Relaxed point defects in In4Y2O9 (P63cm)

Each is one defect in a periodic cell, named by the atoms that it adds and removes. Nearby atoms may have rearranged, and its site needn't be the most stable one. Unless it was free, the lattice is the bulk crystal's, which may come from another functional.

One O vacancy (In24O53Y12, charge +2), loosely relaxed in r2SCAN:
89
Lattice="9.3802 5.4157 0 0 10.8313 0 0 0 12.1717" pbc="T T T"
In 3.144 5.415 0.001
In 6.312 10.83 0.019
Y 3.242 1.926 0.279
Y 3.242 8.903 0.278
Y 0.014 3.61 0.417
Y 0.014 7.22 0.415
Y 6.29 7.212 0.419
Y 6.291 14.449 0.419
O 2.231 3.798 1.142
O 2.23 7.031 1.143
O 5.352 9.212 1.139
O 5.352 12.448 1.14
O 4.996 5.414 1.163
O 8.478 6.979 1.166
O 8.145 10.829 1.162
O 8.478 14.681 1.166
O 3.043 9.16 2.704
O 3.042 12.498 2.702
O 0.004 3.597 2.861
O 0.003 7.23 2.861
O 6.258 7.229 2.898
O 6.258 14.429 2.897
In 2.093 3.601 3.238
In 2.092 7.227 3.239
In 5.211 9.057 3.235
In 5.21 12.603 3.235
In 5.18 5.414 3.257
In 8.36 7.195 3.267
In 8.333 10.829 3.266
In 8.361 14.465 3.266
In 2.131 10.829 3.501
O 3.096 5.415 3.704
O 0.086 10.831 3.651
O 6.257 10.83 3.701
O 2.014 3.405 5.295
O 5.342 5.415 5.318
O 8.279 7.325 5.331
O 2.013 7.424 5.296
O 5.063 8.911 5.298
O 8.505 10.83 5.326
O 5.062 12.752 5.298
O 8.279 14.336 5.33
O 2.23 10.83 5.498
In 3.124 5.415 6.055
In 6.244 10.83 6.084
In 9.363 5.414 6.158
Y 0.001 3.605 6.486
Y 0.001 7.224 6.486
Y 6.243 7.227 6.452
Y 6.242 14.434 6.451
Y 3.124 1.816 6.574
Y 3.124 9.013 6.575
O 4.049 3.812 7.24
O 1.273 5.415 7.238
O 7.469 5.415 7.213
O 4.049 7.018 7.239
O 7.186 9.224 7.244
O 7.184 12.437 7.243
O 0.922 1.627 7.297
O 0.922 9.203 7.297
O 4.406 10.832 7.311
O 0.012 3.603 9.04
O 0.012 7.228 9.036
O 6.251 7.237 8.953
O 6.25 14.424 8.952
O 3.119 1.824 9.079
O 3.119 9.006 9.078
In 4.174 3.655 9.323
In 7.267 5.415 9.294
In 4.175 7.176 9.323
In 1.019 1.776 9.395
In 1.069 5.416 9.351
In 1.019 9.055 9.395
In 7.28 9.051 9.351
In 4.173 10.83 9.403
In 7.281 12.611 9.35
O 3.132 5.416 9.831
O 9.32 5.415 9.754
O 6.229 10.831 9.892
O 4.311 3.497 11.403
O 0.904 5.415 11.437
O 7.088 5.415 11.379
O 4.311 7.333 11.401
O 7.419 8.855 11.425
O 7.418 12.807 11.423
O 1.149 1.748 11.533
O 1.149 9.08 11.533
O 3.892 10.831 11.489
In 9.201 5.414 12.028

One Y vacancy (In24O54Y11, charge -3), relaxed in r2SCAN:
89
Lattice="9.3802 5.4157 0 0 10.8313 0 0 0 12.1717" pbc="T T T"
In 3.091 5.455 0.006
In 0.05 10.846 0.004
In 6.24 10.784 0.006
Y 3.072 1.848 0.413
Y 6.253 3.612 0.386
Y 6.318 7.251 0.414
Y 3.127 9.029 0.433
Y 9.373 12.569 0.414
O 2.448 3.843 1.228
O 5.008 5.443 1.157
O 8.358 6.795 1.225
O 2.202 7.088 1.233
O 5.27 9.197 1.232
O 1.908 10.799 1.232
O 7.958 11.03 1.226
O 5.292 12.45 1.157
O 8.46 14.607 1.156
O 6.252 3.612 2.909
O 0.012 7.216 2.961
O 6.253 7.235 2.96
O 3.127 9.027 2.988
O 3.116 12.629 2.961
In 2.092 3.657 3.227
In 5.184 5.426 3.241
In 8.375 7.194 3.225
In 8.295 10.816 3.226
In 5.217 12.61 3.241
In 8.358 14.462 3.24
In 2.086 7.221 3.305
In 5.211 9.029 3.304
In 2.082 10.831 3.303
O 0.001 3.612 3.417
O 3.129 5.452 3.769
O 0.028 10.813 3.767
O 6.221 10.818 3.767
O 2.093 3.473 5.331
O 5.375 5.416 5.32
O 8.213 7.287 5.33
O 8.452 10.911 5.331
O 5.131 12.782 5.321
O 8.253 14.303 5.32
O 1.991 7.388 5.37
O 5.116 8.868 5.37
O 2.272 10.832 5.37
In 3.137 5.404 6.089
In 9.364 5.416 6.087
In 6.26 10.85 6.089
Y 0 3.614 6.287
Y 6.253 3.613 6.461
Y 6.25 7.215 6.481
Y 3.126 9.028 6.508
Y 3.137 12.64 6.482
Y 9.375 12.646 6.482
O 0.908 1.643 7.207
O 4.083 3.8 7.227
O 1.253 5.385 7.207
O 7.501 5.401 7.226
O 4.037 7.019 7.247
O 0.931 9.246 7.247
O 7.221 9.229 7.207
O 4.412 10.823 7.248
O 7.178 12.471 7.228
O 6.253 3.613 8.922
O 0.018 7.226 8.901
O 6.244 7.237 8.899
O 3.121 12.626 8.901
O 0 3.614 8.99
O 3.127 9.03 8.967
In 1 1.779 9.323
In 4.175 3.592 9.326
In 1.09 5.397 9.325
In 7.273 5.424 9.326
In 7.291 9.082 9.324
In 7.313 12.656 9.327
In 4.169 7.203 9.359
In 1.023 9.043 9.359
In 4.19 10.846 9.36
O 3.189 5.38 9.692
O 9.313 5.386 9.691
O 6.259 10.909 9.692
O 1.287 1.614 11.326
O 1.086 5.723 11.33
O 7.004 8.914 11.327
O 4.286 3.422 11.372
O 7.066 5.414 11.371
O 4.196 7.33 11.423
O 1.12 8.95 11.422
O 4.063 10.804 11.422
O 7.404 12.837 11.373

One Y vacancy (In24O54Y11, charge -2, atomic moments summing to 0.8 μB), loosely relaxed in r2SCAN:
89
Lattice="9.3802 5.4157 0 0 10.8313 0 0 0 12.1717" pbc="T T T"
Y 3.076 1.84 0.414
Y 6.253 3.615 0.389
Y 6.305 7.246 0.418
Y 3.127 9.027 0.43
Y 9.379 12.58 0.411
O 2.416 3.845 1.214
O 4.997 5.436 1.156
O 8.376 6.821 1.207
O 2.206 7.079 1.218
O 5.275 9.205 1.217
O 1.9 10.799 1.219
O 7.972 10.998 1.209
O 5.3 12.446 1.158
O 8.461 14.618 1.153
O 3.116 1.807 2.934
O 6.253 3.612 2.902
O 0.004 7.214 2.93
O 6.257 7.229 2.934
O 3.127 9.028 2.968
In 2.084 3.656 3.234
In 5.185 5.423 3.245
In 8.375 7.2 3.229
In 8.3 10.811 3.232
In 5.218 12.615 3.248
In 8.356 14.463 3.244
In 2.085 7.217 3.294
In 5.215 9.031 3.294
In 2.079 10.834 3.295
O 0 3.612 3.432
O 3.128 5.445 3.75
O 0.023 10.817 3.747
O 6.228 10.822 3.748
O 2.105 3.471 5.33
O 5.368 5.416 5.324
O 8.203 7.277 5.329
O 8.449 10.925 5.33
O 5.136 12.778 5.326
O 8.255 14.308 5.322
O 1.995 7.382 5.36
O 5.119 8.874 5.36
O 2.266 10.832 5.36
In 3.135 5.402 6.09
In 9.361 5.42 6.086
In 6.264 10.85 6.089
Y 0 3.615 6.265
Y 3.134 1.811 6.484
Y 6.253 3.614 6.473
Y 6.251 7.219 6.483
Y 3.127 9.029 6.505
Y 9.375 12.644 6.484
O 0.907 1.645 7.204
O 4.082 3.801 7.242
O 1.25 5.385 7.207
O 7.502 5.403 7.242
O 4.04 7.018 7.249
O 0.928 9.246 7.249
O 7.225 9.228 7.206
O 4.413 10.826 7.249
O 7.179 12.47 7.244
O 6.255 3.613 8.942
O 0.018 7.219 8.923
O 6.25 7.244 8.922
O 3.116 12.629 8.919
O 0.001 3.613 8.974
O 3.127 9.03 8.973
In 0.999 1.783 9.313
In 4.172 3.597 9.337
In 1.087 5.393 9.319
In 7.277 5.427 9.336
In 7.298 9.082 9.317
In 7.311 12.649 9.338
In 4.169 7.206 9.356
In 1.027 9.04 9.355
In 4.186 10.844 9.354
O 3.177 5.389 9.729
O 9.326 5.393 9.729
O 6.256 10.892 9.73
O 1.273 1.647 11.333
O 1.059 5.677 11.345
O 7.061 8.914 11.346
O 4.281 3.429 11.385
O 7.075 5.413 11.384
O 4.215 7.337 11.423
O 1.118 8.931 11.422
O 4.049 10.816 11.422
O 7.397 12.828 11.386
In 3.106 5.455 12.164
In 0.044 10.831 12.163
In 6.228 10.799 12.165

One In vacancy (In23O54Y12, charge -3), loosely relaxed in r2SCAN:
89
Lattice="9.3802 5.4157 0 0 10.8313 0 0 0 12.1717" pbc="T T T"
In 0.002 0.001 0.01
Y 6.244 7.233 0.416
Y 9.376 9.037 0.396
Y 9.377 12.628 0.397
Y 6.245 14.433 0.415
Y 3.09 9.064 0.5
Y 3.091 12.601 0.5
O 1.86 10.832 0.912
O 2.15 3.859 1.135
O 2.149 6.972 1.135
O 8.441 7.036 1.146
O 5.378 9.229 1.148
O 5.379 12.435 1.148
O 8.442 14.629 1.146
O 4.988 5.415 1.16
O 8.099 10.832 1.16
O 3.22 1.965 2.797
O 3.218 8.866 2.797
O 0.002 3.619 2.89
O 0.002 7.213 2.891
O 6.271 7.22 2.895
O 6.273 14.444 2.897
In 2.109 3.607 3.26
In 5.205 5.416 3.261
In 2.109 7.223 3.26
In 8.391 7.178 3.269
In 5.194 9.044 3.261
In 8.311 10.832 3.26
In 5.196 12.619 3.261
In 8.393 14.486 3.27
O 3.138 5.415 3.726
O 6.25 10.831 3.726
O 9.225 5.417 3.859
O 5.394 5.417 5.335
O 8.212 7.494 5.332
O 5.139 8.889 5.349
O 8.488 10.833 5.334
O 5.139 12.776 5.349
O 8.215 14.174 5.333
O 1.995 3.5 5.352
O 1.995 7.334 5.352
O 2.211 10.832 5.572
In 0.076 10.832 6.016
In 3.124 5.417 6.086
In 6.255 10.833 6.079
Y 3.098 9.076 6.441
Y 3.099 12.589 6.442
Y 6.271 7.231 6.476
Y 9.37 9.035 6.497
Y 9.371 12.63 6.497
Y 6.27 14.434 6.475
O 7.569 5.418 7.223
O 0.872 1.661 7.279
O 4.07 3.828 7.26
O 1.274 5.418 7.264
O 4.069 7.006 7.26
O 0.873 9.174 7.279
O 7.172 9.237 7.267
O 4.449 10.833 7.273
O 7.172 12.43 7.267
O 6.263 3.624 8.966
O 6.264 7.211 8.967
O 3.131 9.039 8.957
O 9.361 9.048 8.969
O 3.131 12.627 8.957
O 9.362 12.618 8.969
In 1.038 1.813 9.35
In 4.155 3.621 9.348
In 1.05 5.417 9.35
In 7.35 5.417 9.327
In 4.155 7.213 9.348
In 7.284 9.041 9.349
In 7.285 12.625 9.348
In 1.038 9.023 9.35
In 4.196 10.832 9.359
O 3.114 5.417 9.814
O 0.03 10.833 9.844
O 6.273 10.834 9.8
O 1.128 2.077 11.376
O 4.26 3.475 11.411
O 0.812 5.418 11.391
O 7.124 5.418 11.397
O 4.258 7.357 11.411
O 1.13 8.758 11.377
O 7.375 8.868 11.403
O 4.075 10.831 11.425
O 7.376 12.799 11.402
In 3.118 5.416 12.164
In 6.247 10.832 12.157

One In vacancy (In23O54Y12, charge -2, atomic moments summing to 0.8 μB), loosely relaxed in r2SCAN:
89
Lattice="9.3802 5.4157 0 0 10.8313 0 0 0 12.1717" pbc="T T T"
Y 0.003 3.616 0.409
Y 0.002 7.217 0.409
Y 6.254 7.231 0.417
Y 6.255 14.434 0.417
Y 3.125 1.806 0.502
Y 3.125 9.028 0.503
O 1.844 10.832 0.967
O 2.166 3.854 1.134
O 2.165 6.98 1.135
O 8.442 7.032 1.144
O 5.378 9.224 1.143
O 5.379 12.44 1.144
O 8.442 14.633 1.145
O 4.994 5.415 1.158
O 8.108 10.833 1.158
O 3.193 1.924 2.799
O 3.192 8.906 2.799
O 0 3.616 2.889
O 6.268 7.223 2.899
O 9.379 12.631 2.891
O 6.27 14.44 2.9
In 2.103 3.599 3.261
In 5.201 5.416 3.262
In 2.102 7.231 3.262
In 8.394 7.173 3.269
In 5.189 9.052 3.26
In 8.316 10.831 3.263
In 5.189 12.611 3.26
In 8.395 14.49 3.27
O 3.131 5.416 3.716
O 6.254 10.832 3.723
O 9.282 5.416 3.815
O 2 3.497 5.35
O 5.384 5.417 5.336
O 8.219 7.457 5.339
O 5.132 8.889 5.345
O 8.492 10.833 5.338
O 5.133 12.776 5.345
O 8.221 14.211 5.341
O 2 7.337 5.351
O 2.2 10.832 5.518
In 0.047 10.831 6.008
In 3.122 5.417 6.079
In 6.249 10.833 6.076
Y 6.261 7.23 6.471
Y 3.111 9.048 6.451
Y 9.374 9.03 6.486
Y 3.111 12.616 6.45
Y 9.375 12.635 6.486
Y 6.261 14.435 6.471
O 7.557 5.419 7.221
O 0.897 1.634 7.268
O 4.063 3.823 7.258
O 1.269 5.418 7.261
O 4.062 7.011 7.258
O 0.899 9.201 7.27
O 7.173 9.237 7.264
O 4.422 10.834 7.269
O 7.174 12.429 7.263
O 6.261 3.619 8.966
O 6.262 7.216 8.967
O 3.13 9.03 8.965
O 9.37 9.032 8.972
O 3.129 12.636 8.964
O 9.372 12.634 8.972
In 1.038 1.799 9.35
In 4.16 3.628 9.348
In 1.052 5.417 9.346
In 7.334 5.418 9.321
In 4.16 7.206 9.349
In 7.282 9.046 9.347
In 7.283 12.622 9.346
In 1.038 9.036 9.351
In 4.183 10.833 9.361
O 3.117 5.417 9.818
O 0.012 10.833 9.831
O 6.254 10.834 9.818
O 1.14 2.002 11.402
O 4.261 3.469 11.416
O 0.824 5.418 11.392
O 7.121 5.417 11.394
O 4.259 7.364 11.416
O 1.139 8.834 11.404
O 7.387 8.873 11.403
O 4.016 10.833 11.434
O 7.388 12.794 11.402
In 3.127 5.417 12.166
In 9.337 5.416 12.166
In 6.254 10.833 12.165

One interstitial O atom (In24O55Y12, charge -2), loosely relaxed in r2SCAN:
91
Lattice="9.3802 5.4157 0 0 10.8313 0 0 0 12.1717" pbc="T T T"
In 9.374 5.429 0.04
In 6.232 10.845 0.022
Y 3.1 1.826 0.426
Y 3.099 9.032 0.427
Y 9.355 9.049 0.381
Y 9.355 12.641 0.382
Y 6.224 3.604 0.455
Y 6.224 7.256 0.457
O 2.148 3.891 1.104
O 2.148 6.965 1.106
O 8.416 7.047 1.147
O 8.417 14.643 1.146
O 4.975 5.429 1.186
O 5.307 9.268 1.197
O 1.854 10.843 1.165
O 8.122 10.845 1.151
O 5.308 12.423 1.196
O 3.023 1.956 2.755
O 3.025 8.902 2.759
O 0.001 3.589 2.853
O 0.001 7.27 2.857
O 6.218 7.283 2.906
O 6.218 14.408 2.905
In 2.073 3.696 3.232
In 2.074 7.161 3.234
In 5.227 5.43 3.289
In 8.321 7.207 3.266
In 5.123 9.203 3.332
In 2.148 10.843 3.32
In 8.437 10.845 3.265
In 5.123 12.49 3.33
In 8.32 14.483 3.267
O 9.372 5.429 3.602
O 3.157 5.428 3.738
O 6.495 10.846 3.809
O 4.047 10.849 4.209
O 2.016 3.479 5.315
O 2.018 7.376 5.318
O 8.748 10.844 5.321
O 5.405 5.43 5.364
O 8.269 7.357 5.351
O 5.205 8.758 5.384
O 5.204 12.939 5.381
O 8.271 14.337 5.352
O 1.917 10.843 5.47
In 6.216 10.843 6.032
In 3.139 5.43 6.098
In 9.329 5.429 6.13
Y 3.139 9.085 6.38
Y 3.142 12.601 6.371
Y 0.03 3.629 6.502
Y 6.263 3.628 6.522
Y 0.029 7.227 6.501
Y 6.265 7.233 6.521
O 7.207 9.278 7.243
O 4.388 10.846 7.227
O 7.204 12.414 7.241
O 0.932 1.676 7.3
O 4.037 3.823 7.267
O 1.311 5.429 7.29
O 7.544 5.431 7.315
O 4.038 7.038 7.268
O 0.935 9.18 7.301
O 6.251 3.617 8.985
O 6.252 7.244 8.986
O 9.363 9.046 9.009
O 3.138 9.051 8.987
O 3.137 12.638 8.987
O 9.362 12.642 9.007
In 7.277 9.073 9.345
In 4.176 10.845 9.349
In 7.277 12.62 9.344
In 1.04 1.804 9.361
In 4.147 3.628 9.351
In 1.055 5.429 9.355
In 7.308 5.431 9.401
In 4.149 7.229 9.352
In 1.04 9.052 9.363
O 3.127 5.429 9.844
O 6.232 10.847 9.81
O 9.377 5.427 9.853
O 1.114 1.973 11.422
O 4.254 3.472 11.423
O 0.795 5.431 11.383
O 7.087 5.431 11.447
O 4.253 7.386 11.423
O 1.117 8.881 11.422
O 7.335 8.898 11.418
O 3.98 10.845 11.424
O 7.337 12.796 11.417
In 3.13 5.429 12.155

One interstitial O atom (In24O55Y12, charge -1, atomic moments summing to 0.9 μB), loosely relaxed in r2SCAN:
91
Lattice="9.3802 5.4157 0 0 10.8313 0 0 0 12.1717" pbc="T T T"
In 9.36 5.429 0.013
In 6.219 10.845 0.024
Y 3.097 1.831 0.405
Y 6.229 3.607 0.449
Y 3.097 9.028 0.405
Y 9.352 9.05 0.386
Y 9.352 12.642 0.386
Y 6.229 7.252 0.45
O 2.148 3.877 1.117
O 2.147 6.98 1.118
O 1.843 10.844 1.136
O 4.976 5.429 1.179
O 8.431 7.042 1.166
O 5.293 9.256 1.203
O 8.095 10.844 1.159
O 5.292 12.434 1.203
O 8.431 14.648 1.166
O 3.028 1.915 2.777
O 3.028 8.942 2.779
O 6.223 3.592 2.901
O 6.225 7.266 2.902
O 9.363 9.034 2.884
O 9.362 12.655 2.885
In 2.066 3.686 3.236
In 2.065 7.17 3.237
In 2.104 10.844 3.248
In 5.213 5.43 3.286
In 8.325 7.218 3.271
In 5.113 9.128 3.329
In 8.336 10.843 3.264
In 5.114 12.56 3.328
In 8.324 14.471 3.27
O 0.005 0.013 3.678
O 3.144 5.428 3.73
O 6.342 10.843 3.773
O 3.973 10.846 4.407
O 2.023 3.477 5.315
O 2.025 7.38 5.317
O 8.593 10.847 5.335
O 5.396 5.429 5.36
O 8.275 7.348 5.351
O 5.223 8.744 5.372
O 2.059 10.842 5.417
O 5.229 12.941 5.372
O 8.274 14.344 5.35
In 3.146 5.429 6.09
In 9.347 5.429 6.105
In 6.269 10.846 6.066
Y 3.182 9.067 6.411
Y 3.182 12.622 6.41
Y 0.03 3.619 6.49
Y 6.277 3.641 6.531
Y 0.031 7.241 6.491
Y 6.276 7.219 6.528
O 4.431 10.847 7.242
O 0.956 1.63 7.254
O 4.046 3.819 7.266
O 1.292 5.43 7.259
O 7.553 5.432 7.306
O 4.046 7.037 7.267
O 0.956 9.23 7.254
O 7.213 9.253 7.257
O 7.212 12.439 7.257
O 0.001 3.615 8.973
O 6.253 3.624 8.997
O 0.003 7.245 8.974
O 6.253 7.238 8.996
O 3.144 9.051 8.972
O 3.141 12.64 8.973
In 1.043 1.794 9.338
In 1.056 5.43 9.34
In 1.046 9.065 9.338
In 4.2 10.846 9.346
In 4.152 3.636 9.354
In 7.311 5.431 9.395
In 4.152 7.222 9.354
In 7.291 9.064 9.355
In 7.291 12.629 9.355
O 0.001 0.013 9.829
O 3.119 5.429 9.84
O 6.256 10.846 9.823
O 1.109 1.979 11.407
O 4.25 3.477 11.426
O 0.777 5.431 11.375
O 4.248 7.38 11.426
O 1.111 8.878 11.407
O 7.342 8.887 11.425
O 3.991 10.845 11.418
O 7.342 12.805 11.425
O 7.117 5.431 11.451
In 3.127 5.429 12.165

One interstitial Y atom (In24O54Y13, charge +3), loosely relaxed in r2SCAN:
91
Lattice="9.3802 5.4157 0 0 10.8313 0 0 0 12.1717" pbc="T T T"
In 3.164 5.417 0.015
In 9.372 5.414 0.022
Y 3.093 1.829 0.429
Y 6.226 3.662 0.426
Y 6.227 7.172 0.423
Y 3.094 9.004 0.429
Y 6.053 10.833 0.476
Y 0.094 3.45 0.611
Y 0.095 7.377 0.608
O 8.297 10.829 1.029
O 2.208 3.825 1.212
O 5.001 5.416 1.185
O 2.21 7.008 1.213
O 8.414 7.002 1.22
O 5.207 9.01 1.203
O 1.832 10.83 1.201
O 5.207 12.653 1.203
O 8.413 14.656 1.219
O 3.089 1.785 2.939
O 3.089 9.044 2.941
O 6.225 3.621 2.968
O 6.227 7.208 2.968
O 9.358 9.012 2.971
O 6.219 10.832 3.01
O 9.358 12.645 2.968
In 8.301 10.829 3.244
In 2.102 3.616 3.317
In 5.162 5.415 3.286
In 2.101 7.214 3.318
In 8.305 7.167 3.32
In 5.172 9.006 3.328
In 2.029 10.83 3.328
In 5.171 12.654 3.328
In 8.304 14.488 3.32
O 3.104 5.415 3.762
O 9.36 5.412 3.773
O 8.265 10.831 5.306
O 1.975 3.434 5.359
O 5.323 5.415 5.361
O 8.215 7.339 5.368
O 1.973 7.397 5.361
O 5.138 9.041 5.376
O 2.161 10.833 5.435
O 5.136 12.623 5.376
O 8.213 14.319 5.368
In 3.119 5.416 6.071
In 9.352 5.416 6.143
In 6.196 10.831 6.236
Y 9.318 9.011 6.405
Y 9.318 12.651 6.411
Y 6.208 3.635 6.467
Y 6.209 7.195 6.467
Y 3.064 1.793 6.56
Y 3.063 9.038 6.56
O 1.206 5.415 7.118
O 7.166 9.166 7.24
O 7.163 12.495 7.24
O 0.841 1.696 7.333
O 4.001 3.786 7.255
O 7.497 5.416 7.26
O 4 7.048 7.254
O 0.843 9.141 7.331
O 4.364 10.832 7.384
O 6.181 3.699 8.966
O 6.181 7.129 8.963
O 3.071 1.792 9.06
O 3.069 9.043 9.06
In 1.259 5.42 9.154
O 9.285 9.188 9.187
O 9.287 12.484 9.172
In 7.149 8.892 9.261
In 7.151 12.767 9.262
In 0.968 1.848 9.41
In 4.118 3.605 9.359
In 7.344 5.415 9.359
In 4.117 7.231 9.359
In 0.966 8.989 9.41
In 4.157 10.832 9.457
O 3.18 5.417 9.809
O 0.013 10.834 9.846
O 6.363 10.829 9.785
In 8.352 10.826 10.88
O 4.229 3.498 11.426
O 0.948 5.422 11.355
O 7.146 5.415 11.428
O 4.232 7.337 11.425
O 7.45 8.935 11.402
O 7.451 12.718 11.401
O 1.096 1.946 11.476
O 1.096 8.887 11.476
O 4.035 10.833 11.521

One interstitial In atom (In25O54Y12, charge +3), loosely relaxed in r2SCAN:
91
Lattice="9.3802 5.4157 0 0 10.8313 0 0 0 12.1717" pbc="T T T"
In 3.267 5.416 0.043
In 0.023 10.832 0.013
Y 3.105 1.866 0.385
Y 6.285 3.676 0.415
Y 6.286 7.157 0.415
Y 3.104 8.966 0.384
Y 0.078 3.47 0.502
Y 0.079 7.364 0.505
In 5.786 10.83 1.002
O 2.183 3.869 1.135
O 2.183 6.962 1.135
O 1.907 10.831 1.141
O 7.927 10.833 1.135
O 5.062 5.416 1.212
O 8.462 7.006 1.21
O 8.462 14.659 1.212
O 5.213 8.927 1.278
O 5.214 12.734 1.278
O 3.065 1.841 2.884
O 3.064 8.99 2.884
O 9.336 9.076 2.886
O 9.336 12.586 2.887
O 6.277 3.637 3.005
O 6.278 7.193 3.003
O 6.069 10.83 3.221
In 2.061 3.656 3.279
In 5.197 5.416 3.311
In 2.061 7.174 3.279
In 8.361 7.189 3.312
In 2.075 10.831 3.276
In 8.222 10.831 3.309
In 8.36 14.473 3.312
In 5.116 8.901 3.414
In 5.117 12.758 3.413
O 3.123 5.416 3.706
O 0.031 10.832 3.73
O 1.995 3.461 5.333
O 1.993 7.372 5.334
O 8.294 10.832 5.343
O 5.303 5.417 5.381
O 8.263 7.326 5.361
O 5.142 8.989 5.431
O 2.281 10.832 5.352
O 5.142 12.676 5.431
O 8.264 14.34 5.362
In 3.086 5.416 6.091
In 0.014 10.832 6.097
In 6.219 10.832 6.259
Y 6.228 3.657 6.48
Y 6.229 7.176 6.481
Y 9.373 8.992 6.458
Y 9.373 12.672 6.459
Y 3.102 9.049 6.556
Y 3.103 12.614 6.555
O 1.202 5.417 7.19
O 7.184 9.141 7.197
O 7.184 12.524 7.195
O 0.94 1.61 7.276
O 3.986 3.802 7.279
O 7.537 5.418 7.26
O 3.986 7.031 7.279
O 0.94 9.224 7.277
O 4.383 10.832 7.386
O 6.164 3.717 8.953
O 6.165 7.12 8.954
O 9.366 9.004 8.964
O 9.366 12.661 8.962
O 3.146 9.062 9.128
O 3.148 12.603 9.128
In 7.27 8.833 9.208
In 7.27 12.835 9.205
In 1.011 5.417 9.266
In 1.041 1.786 9.365
In 4.083 3.663 9.367
In 7.347 5.417 9.356
In 4.084 7.172 9.367
In 1.04 9.049 9.366
In 4.27 10.832 9.484
O 6.448 10.834 9.552
O 2.979 5.417 9.924
O 0.026 10.834 9.854
In 7.742 10.834 11.193
O 0.431 5.418 11.328
O 7.47 8.762 11.322
O 7.473 12.907 11.319
O 4.28 3.533 11.43
O 7.179 5.417 11.427
O 4.28 7.299 11.43
O 1.128 1.957 11.45
O 1.126 8.877 11.451
O 4.218 10.831 11.587

One interstitial In atom (In25O54Y12, charge +1), loosely relaxed in r2SCAN:
91
Lattice="9.3802 5.4157 0 0 10.8313 0 0 0 12.1717" pbc="T T T"
In 3.123 5.416 0.018
Y 3.134 1.818 0.359
Y 0.012 3.622 0.424
Y 6.274 3.627 0.386
Y 0.015 7.209 0.425
Y 6.277 7.203 0.382
Y 3.131 9.013 0.357
O 5.337 9.212 1.087
O 1.844 10.833 1.05
O 5.337 12.447 1.093
O 2.211 3.81 1.165
O 4.986 5.415 1.163
O 2.213 7.019 1.165
O 8.475 7.027 1.165
O 8.108 10.83 1.18
O 8.474 14.637 1.165
O 3.095 1.801 2.879
O 0.019 3.618 2.918
O 6.278 3.645 2.868
O 0.022 7.215 2.918
O 6.28 7.182 2.864
O 3.093 9.033 2.875
In 5.27 8.967 3.131
In 1.937 10.833 3.109
In 5.271 12.688 3.139
In 2.108 3.621 3.272
In 5.171 5.414 3.26
In 2.11 7.214 3.273
In 8.356 7.221 3.265
In 8.356 10.833 3.278
In 8.356 14.44 3.266
O 9.342 5.417 3.738
O 3.113 5.417 3.761
O 6.306 10.826 3.79
In 4.188 10.818 4.855
O 5.371 5.414 5.334
O 8.24 7.379 5.341
O 4.968 8.781 5.272
O 2.171 10.82 5.345
O 4.996 12.851 5.284
O 8.244 14.286 5.343
O 1.988 3.477 5.372
O 1.986 7.349 5.376
O 8.554 10.833 5.388
In 3.117 5.416 6.076
In 9.347 5.414 6.089
In 6.549 10.844 6.273
Y 0.011 3.598 6.509
Y 6.248 3.642 6.484
Y 0.014 7.232 6.513
Y 6.246 7.195 6.482
Y 3.033 1.988 6.66
Y 3.028 8.837 6.666
O 4.413 10.824 7.118
O 7.511 5.418 7.24
O 0.911 1.605 7.28
O 4.063 3.851 7.295
O 1.288 5.416 7.274
O 4.064 6.976 7.298
O 0.906 9.227 7.286
O 7.189 9.16 7.272
O 7.198 12.515 7.28
O 3.14 1.813 8.984
O 6.265 3.623 8.981
O 0 7.214 8.966
O 6.266 7.214 8.978
O 3.138 9.017 8.99
O 9.377 9.031 8.961
In 7.327 5.418 9.345
In 4.2 10.83 9.322
In 1.018 1.798 9.381
In 4.186 3.654 9.392
In 1.064 5.415 9.373
In 4.185 7.176 9.393
In 1.016 9.033 9.384
In 7.301 9.021 9.383
In 7.304 12.649 9.39
O 6.264 10.835 9.724
O 0.004 0.001 9.826
O 3.125 5.414 9.845
O 1.13 1.988 11.414
O 4.276 3.47 11.432
O 0.867 5.417 11.431
O 7.142 5.416 11.413
O 4.273 7.356 11.433
O 1.129 8.845 11.418
O 7.393 8.898 11.429
O 4.026 10.831 11.385
O 7.393 12.766 11.434
In 6.279 10.831 12.14
In 9.36 5.416 12.15
